Crystal record: Ir2AgZn4 (Cmmm)

Ir2AgZn4 was modelled from Ir2AuZn4 (Cmmm; itself a constructed crystal) by replacing Au by Ag.

The DFT code relaxed the cell in r2SCAN, with the DFT code's soft PAW datasets, plane waves to 500 eV, Gaussian smearing of 0.1 eV. A copy was also relaxed with PBEsol and the machine-learned potential SevenNet-l3i5.

Computing times, on virtual CPUs of a shared AMD EPYC server
Method | k-points | One run
r2SCAN | 7×7×8 | 69 s on 1 CPU
PBEsol | 7×7×8 | 33 s on 1 CPU
r2SCAN+SOC | 7×7×8 | 88 s on 2 CPUs
HSE06 | 6×6×7 | 63 s on 4 CPUs
SevenNet-l3i5 | n/a | under 1 s on 1 CPU
One run is the wall time to compute the 7-atom cell from scratch, at fixed geometry with those k-points, plus any analysis of its bands, orbitals and charges, which differs between methods.

The resistivity is only the part that phonons cause in a perfect, ordered crystal, by the Boltzmann equation with harmonic phonons and no thermal expansion. In tests, half of 74 compounds measured 1.1 to 2 times r2SCAN's value, or 1.2 to 2.1 times PBEsol's, in part from their defects. A quarter measured more, carbides often several times as much, and a few about a third less than was computed. Spin-orbit coupling is left out, and can matter with Ir: in tests with Ta, W, Re, Ir and Pt, leaving it out put the resistivity 4 to 36% low. The mean over directions is the inverse of the mean conductivity, and is near a polycrystal's value.

Orthorhombic, Cmmm (No. 65), with a = 5.869 Å, b = 8.582 Å, c = 4.245 Å
Zn 4f (1/4, 1/4, 1/2), 4g (0.213, 0, 0)
Ir 4i (0, 0.267, 0)
Ag 2c (0, 1/2, 1/2)

Property | r2SCAN | PBEsol | SevenNet-l3i5
Formation energy (eV/atom) | −0.226 | −0.165 | −0.201
Volume per atom (Å³) | 15.27 | 15.07 | 15.96
Resistivity from phonons at 300 K (mean over directions), in μΩ cm | 5.79 | 5.70 | n/a
Bulk modulus (GPa) | n/a | 164 | 141

It has no band gap in r2SCAN. It has none in HSE06 either.

At 0 K, r2SCAN finds no imaginary vibration in a supercell of 84 atoms.